Relaxed structures from a DFT study of the reaction Si2H6(g) → Si2H5* + H* (dissociative adsorption) at the two atoms of one dimer (bare Ge and bare Ge) on otherwise H-covered Si(001)-2×1

They can include metastable forms and reference structures, such as a clean host or a free molecule. Learned potentials proposed many of the starting structures, and made any amorphous part.

A slab (Ge2H52Si112), relaxed in r2SCAN+rVV10 with the first 64 atoms held:
166
Lattice="15.3748 0 0 0 15.3748 0 0 0 27.5" pbc="T T F"
H 1.922 0.789 6
H 5.766 0.789 6
H 9.609 0.789 6
H 13.453 0.789 6
H 1.922 3.055 6
H 5.766 3.055 6
H 9.609 3.055 6
H 13.453 3.055 6
H 1.922 4.633 6
H 5.766 4.633 6
H 9.609 4.633 6
H 13.453 4.633 6
H 1.922 6.899 6
H 5.766 6.899 6
H 9.609 6.899 6
H 13.453 6.899 6
H 1.922 8.476 6
H 5.766 8.476 6
H 9.609 8.476 6
H 13.453 8.476 6
H 1.922 10.742 6
H 5.766 10.742 6
H 9.609 10.742 6
H 13.453 10.742 6
H 1.922 12.32 6
H 5.766 12.32 6
H 9.609 12.32 6
H 13.453 12.32 6
H 1.922 14.586 6
H 5.766 14.586 6
H 9.609 14.586 6
H 13.453 14.586 6
Si 1.922 1.922 6.968
Si 5.766 1.922 6.968
Si 9.609 1.922 6.968
Si 13.453 1.922 6.968
Si 1.922 5.766 6.968
Si 5.766 5.766 6.968
Si 9.609 5.766 6.968
Si 13.453 5.766 6.968
Si 1.922 9.609 6.968
Si 5.766 9.609 6.968
Si 9.609 9.609 6.968
Si 13.453 9.609 6.968
Si 1.922 13.453 6.968
Si 5.766 13.453 6.968
Si 9.609 13.453 6.968
Si 13.453 13.453 6.968
Si 0 1.922 8.327
Si 3.844 1.922 8.327
Si 7.687 1.922 8.327
Si 11.531 1.922 8.327
Si 0 5.766 8.327
Si 3.844 5.766 8.327
Si 7.687 5.766 8.327
Si 11.531 5.766 8.327
Si 0 9.609 8.327
Si 3.844 9.609 8.327
Si 7.687 9.609 8.327
Si 11.531 9.609 8.327
Si 0 13.453 8.327
Si 3.844 13.453 8.327
Si 7.687 13.453 8.327
Si 11.531 13.453 8.327
Si 3.877 0 9.684
Si 7.655 0 9.683
Si 11.567 0 9.682
Si 15.344 0 9.682
Si 3.872 3.842 9.681
Si 7.656 3.844 9.684
Si 11.566 3.843 9.684
Si 15.338 3.844 9.685
Si 3.874 7.688 9.684
Si 7.66 7.688 9.685
Si 11.567 7.688 9.687
Si 15.338 7.688 9.686
Si 3.873 11.532 9.682
Si 7.656 11.53 9.685
Si 11.565 11.53 9.685
Si 15.338 11.53 9.686
Si 1.922 0 10.958
Si 9.612 0.002 10.953
Si 1.919 3.843 10.958
Si 9.611 3.842 10.957
Si 1.919 7.688 10.958
Si 9.612 7.69 10.963
Si 1.919 11.53 10.959
Si 9.61 11.53 10.961
Si 5.767 0.001 11.125
Si 13.457 0.001 11.123
Si 5.762 3.836 11.117
Si 13.452 3.849 11.132
Si 5.768 7.689 11.119
Si 13.454 7.688 11.135
Si 5.763 11.536 11.12
Si 13.451 11.524 11.132
Si 1.922 1.922 12.274
Si 9.615 1.921 12.273
Si 1.917 5.765 12.274
Si 9.653 5.766 12.276
Si 1.918 9.609 12.276
Si 9.648 9.608 12.29
Si 1.922 13.452 12.274
Si 9.616 13.457 12.267
Si 5.767 1.922 12.529
Si 13.454 1.922 12.524
Si 5.749 5.762 12.509
Si 13.434 5.767 12.541
Si 5.753 9.612 12.518
Si 13.432 9.607 12.544
Si 5.766 13.454 12.527
Si 13.455 13.454 12.522
Si 7.787 5.7 13.72
Si 7.785 9.666 13.747
Si 0.109 1.922 13.767
Si 3.735 1.921 13.767
Si 7.801 1.917 13.766
Si 11.427 1.925 13.766
Si 0.102 5.766 13.765
Si 3.731 5.763 13.767
Si 11.423 5.834 13.817
Si 11.423 9.538 13.826
Si 0.102 9.607 13.766
Si 3.731 9.61 13.771
Si 0.109 13.452 13.767
Si 3.735 13.453 13.768
Si 7.803 13.462 13.757
Si 11.427 13.454 13.76
Ge 8.676 7.675 14.731
Si 0.717 0 14.986
Si 3.126 0 14.987
Si 8.414 0 14.986
Si 10.822 0 14.982
Si 0.715 3.845 14.985
Si 3.123 3.842 14.987
Si 8.436 3.83 14.983
Si 10.845 3.861 14.972
Si 0.714 7.686 14.986
Si 3.123 7.685 14.985
Si 0.715 11.529 14.986
Si 3.124 11.532 14.988
Si 10.85 11.521 14.97
Si 8.44 11.558 14.982
Ge 11.101 7.681 15.426
H 0.184 -0.001 16.381
H 3.662 0 16.381
H 0.183 3.843 16.381
H 3.662 3.845 16.38
H 11.351 3.833 16.377
H 7.877 3.866 16.368
H 7.579 7.408 16.363
H 0.186 7.685 16.383
H 3.66 7.681 16.38
H 0.184 11.532 16.382
H 3.662 11.531 16.382
H 7.878 11.56 16.367
H 11.363 11.565 16.372
H 7.875 15.369 16.379
H 11.355 15.372 16.377
H 6.141 9.295 16.781
Si 7.034 8.327 17.461
H 9.73 10.002 17.679
H 6.237 7.405 18.309
Si 8.841 9.266 18.605
H 9.587 8.173 19.274
H 8.296 10.195 19.628

A slab (Ge2H52Si112), relaxed in r2SCAN+rVV10 with the first 64 atoms held:
166
Lattice="15.3748 0 0 0 15.3748 0 0 0 27.5" pbc="T T F"
H 1.922 0.789 6
H 5.766 0.789 6
H 9.609 0.789 6
H 13.453 0.789 6
H 1.922 3.055 6
H 5.766 3.055 6
H 9.609 3.055 6
H 13.453 3.055 6
H 1.922 4.633 6
H 5.766 4.633 6
H 9.609 4.633 6
H 13.453 4.633 6
H 1.922 6.899 6
H 5.766 6.899 6
H 9.609 6.899 6
H 13.453 6.899 6
H 1.922 8.476 6
H 5.766 8.476 6
H 9.609 8.476 6
H 13.453 8.476 6
H 1.922 10.742 6
H 5.766 10.742 6
H 9.609 10.742 6
H 13.453 10.742 6
H 1.922 12.32 6
H 5.766 12.32 6
H 9.609 12.32 6
H 13.453 12.32 6
H 1.922 14.586 6
H 5.766 14.586 6
H 9.609 14.586 6
H 13.453 14.586 6
Si 1.922 1.922 6.968
Si 5.766 1.922 6.968
Si 9.609 1.922 6.968
Si 13.453 1.922 6.968
Si 1.922 5.766 6.968
Si 5.766 5.766 6.968
Si 9.609 5.766 6.968
Si 13.453 5.766 6.968
Si 1.922 9.609 6.968
Si 5.766 9.609 6.968
Si 9.609 9.609 6.968
Si 13.453 9.609 6.968
Si 1.922 13.453 6.968
Si 5.766 13.453 6.968
Si 9.609 13.453 6.968
Si 13.453 13.453 6.968
Si 0 1.922 8.327
Si 3.844 1.922 8.327
Si 7.687 1.922 8.327
Si 11.531 1.922 8.327
Si 0 5.766 8.327
Si 3.844 5.766 8.327
Si 7.687 5.766 8.327
Si 11.531 5.766 8.327
Si 0 9.609 8.327
Si 3.844 9.609 8.327
Si 7.687 9.609 8.327
Si 11.531 9.609 8.327
Si 0 13.453 8.327
Si 3.844 13.453 8.327
Si 7.687 13.453 8.327
Si 11.531 13.453 8.327
Si 3.877 0 9.684
Si 7.655 0 9.683
Si 11.567 0 9.681
Si 15.344 0 9.682
Si 3.873 3.843 9.682
Si 7.656 3.844 9.684
Si 11.565 3.844 9.685
Si 15.339 3.844 9.684
Si 3.875 7.687 9.684
Si 7.661 7.687 9.686
Si 11.566 7.687 9.688
Si 15.337 7.687 9.685
Si 3.872 11.532 9.682
Si 7.656 11.531 9.684
Si 11.566 11.531 9.684
Si 15.338 11.531 9.685
Si 1.922 0 10.958
Si 9.612 0 10.952
Si 1.919 3.844 10.958
Si 9.609 3.845 10.961
Si 1.919 7.687 10.958
Si 9.611 7.688 10.967
Si 1.919 11.531 10.958
Si 9.61 11.531 10.959
Si 5.767 0.001 11.125
Si 5.763 3.838 11.119
Si 13.452 3.849 11.13
Si 5.769 7.687 11.121
Si 13.453 7.687 11.135
Si 5.762 11.537 11.118
Si 13.452 11.525 11.131
Si 13.457 15.373 11.122
Si 1.922 1.922 12.273
Si 9.614 1.919 12.268
Si 1.917 5.765 12.274
Si 9.648 5.767 12.289
Si 1.917 9.609 12.274
Si 9.646 9.611 12.285
Si 1.922 13.453 12.274
Si 9.617 13.455 12.269
Si 5.767 1.922 12.529
Si 13.456 1.92 12.52
Si 5.752 5.761 12.517
Si 13.436 5.766 12.54
Si 5.751 9.613 12.514
Si 13.435 9.609 12.54
Si 5.766 13.454 12.526
Si 13.454 13.452 12.524
Si 7.785 5.698 13.745
Si 7.783 9.675 13.74
Si 0.109 1.922 13.766
Si 3.735 1.921 13.767
Si 7.803 1.915 13.764
Si 11.427 1.919 13.757
Si 0.103 5.767 13.765
Si 3.73 5.764 13.768
Si 11.428 5.828 13.819
Si 11.425 9.546 13.817
Si 0.102 9.608 13.766
Si 3.73 9.611 13.767
Si 0.109 13.452 13.766
Si 3.735 13.453 13.767
Si 7.802 13.462 13.757
Si 11.427 13.45 13.766
Ge 8.669 7.688 14.733
Si 0.718 0 14.985
Si 3.126 0 14.986
Si 8.414 -0.001 14.985
Si 10.822 0 14.981
Si 0.714 3.845 14.985
Si 3.123 3.842 14.987
Si 8.443 3.819 14.992
Si 10.853 3.85 14.969
Si 0.715 7.687 14.987
Si 3.125 7.687 14.985
Si 0.715 11.529 14.985
Si 3.124 11.533 14.986
Si 10.842 11.516 14.976
Si 8.433 11.558 14.984
Ge 11.099 7.688 15.402
H 0.184 0 16.38
H 3.662 0 16.38
H 11.355 0.004 16.376
H 0.182 3.842 16.38
H 3.661 3.845 16.38
H 7.883 3.837 16.377
H 11.378 3.803 16.367
H 7.688 7.599 16.42
H 0.185 7.686 16.383
H 3.667 7.688 16.378
H 0.184 11.532 16.381
H 3.662 11.53 16.38
H 11.347 11.543 16.383
H 7.868 11.553 16.366
H 7.874 15.371 16.377
H 8.849 9.406 17.529
H 9.869 5.398 17.672
Si 8.212 8.095 17.782
H 6.949 8.294 18.541
Si 9.623 6.454 18.679
H 10.895 7.067 19.123
H 8.929 5.859 19.852

A slab (Ge2H52Si112), relaxed in r2SCAN+rVV10 with the first 64 atoms held:
166
Lattice="15.3748 0 0 0 15.3748 0 0 0 27.5" pbc="T T F"
H 1.922 0.789 6
H 5.766 0.789 6
H 9.609 0.789 6
H 13.453 0.789 6
H 1.922 3.055 6
H 5.766 3.055 6
H 9.609 3.055 6
H 13.453 3.055 6
H 1.922 4.633 6
H 5.766 4.633 6
H 9.609 4.633 6
H 13.453 4.633 6
H 1.922 6.899 6
H 5.766 6.899 6
H 9.609 6.899 6
H 13.453 6.899 6
H 1.922 8.476 6
H 5.766 8.476 6
H 9.609 8.476 6
H 13.453 8.476 6
H 1.922 10.742 6
H 5.766 10.742 6
H 9.609 10.742 6
H 13.453 10.742 6
H 1.922 12.32 6
H 5.766 12.32 6
H 9.609 12.32 6
H 13.453 12.32 6
H 1.922 14.586 6
H 5.766 14.586 6
H 9.609 14.586 6
H 13.453 14.586 6
Si 1.922 1.922 6.968
Si 5.766 1.922 6.968
Si 9.609 1.922 6.968
Si 13.453 1.922 6.968
Si 1.922 5.766 6.968
Si 5.766 5.766 6.968
Si 9.609 5.766 6.968
Si 13.453 5.766 6.968
Si 1.922 9.609 6.968
Si 5.766 9.609 6.968
Si 9.609 9.609 6.968
Si 13.453 9.609 6.968
Si 1.922 13.453 6.968
Si 5.766 13.453 6.968
Si 9.609 13.453 6.968
Si 13.453 13.453 6.968
Si 0 1.922 8.327
Si 3.844 1.922 8.327
Si 7.687 1.922 8.327
Si 11.531 1.922 8.327
Si 0 5.766 8.327
Si 3.844 5.766 8.327
Si 7.687 5.766 8.327
Si 11.531 5.766 8.327
Si 0 9.609 8.327
Si 3.844 9.609 8.327
Si 7.687 9.609 8.327
Si 11.531 9.609 8.327
Si 0 13.453 8.327
Si 3.844 13.453 8.327
Si 7.687 13.453 8.327
Si 11.531 13.453 8.327
Si 3.878 0 9.685
Si 7.655 0 9.683
Si 11.568 0 9.682
Si 15.345 0 9.682
Si 3.873 3.843 9.683
Si 7.652 3.844 9.682
Si 11.564 3.845 9.685
Si 15.339 3.844 9.684
Si 3.875 7.687 9.684
Si 7.66 7.687 9.685
Si 11.569 7.687 9.686
Si 15.34 7.688 9.685
Si 3.873 11.532 9.683
Si 7.653 11.531 9.683
Si 11.564 11.53 9.686
Si 15.339 11.531 9.685
Si 1.923 0 10.958
Si 9.612 0.001 10.952
Si 1.92 3.844 10.958
Si 9.604 3.841 10.956
Si 1.921 7.688 10.959
Si 9.613 7.686 10.962
Si 1.92 11.532 10.958
Si 9.605 11.533 10.958
Si 5.768 0.001 11.126
Si 13.458 0 11.122
Si 5.763 3.838 11.122
Si 13.453 3.847 11.13
Si 5.769 7.687 11.121
Si 13.456 7.687 11.134
Si 5.763 11.537 11.122
Si 13.452 11.526 11.131
Si 1.923 1.922 12.274
Si 9.615 1.92 12.271
Si 1.92 5.766 12.274
Si 9.649 5.765 12.282
Si 1.92 9.61 12.274
Si 9.648 9.607 12.283
Si 1.923 13.453 12.275
Si 9.616 13.458 12.27
Si 5.768 1.922 12.531
Si 13.457 1.92 12.522
Si 5.754 5.764 12.518
Si 13.444 5.765 12.537
Si 5.753 9.611 12.517
Si 13.443 9.608 12.539
Si 5.767 13.455 12.53
Si 13.457 13.454 12.523
Si 0.11 1.922 13.767
Si 3.735 1.922 13.767
Si 7.804 1.916 13.766
Si 11.429 1.92 13.761
Si 7.783 5.708 13.755
Si 0.107 5.767 13.767
Si 3.731 5.764 13.77
Si 11.432 5.817 13.808
Si 0.107 9.608 13.767
Si 3.731 9.611 13.77
Si 11.429 9.551 13.811
Si 7.781 9.666 13.755
Si 0.11 13.453 13.767
Si 3.736 13.454 13.769
Si 7.804 13.464 13.762
Si 11.429 13.455 13.763
Ge 8.753 7.688 14.659
Si 0.718 0 14.986
Si 3.125 0.001 14.987
Si 8.415 0.001 14.992
Si 10.824 0.001 14.986
Si 0.717 3.845 14.987
Si 3.125 3.842 14.988
Si 8.446 3.822 14.991
Si 10.853 3.852 14.974
Si 0.717 7.688 14.989
Si 3.126 7.688 14.988
Si 0.717 11.53 14.987
Si 3.126 11.534 14.989
Si 10.851 11.519 14.97
Si 8.441 11.558 14.983
Ge 11.12 7.681 15.39
H 0.183 0 16.38
H 3.659 0.004 16.381
H 7.871 0.003 16.382
H 11.366 0.006 16.377
H 0.183 3.842 16.381
H 3.663 3.844 16.381
H 7.893 3.845 16.377
H 11.366 3.827 16.377
H 0.183 7.69 16.383
H 3.667 7.688 16.38
H 0.184 11.532 16.382
H 3.665 11.532 16.381
H 7.861 11.543 16.358
H 11.382 11.544 16.366
H 9.381 9.68 17.596
H 9.755 13.355 17.662
H 11.377 10.228 18.838
Si 9.9 10.364 18.809
Si 9.26 12.615 18.852
H 7.78 12.728 18.892
H 9.337 9.682 20.004
H 9.815 13.263 20.07
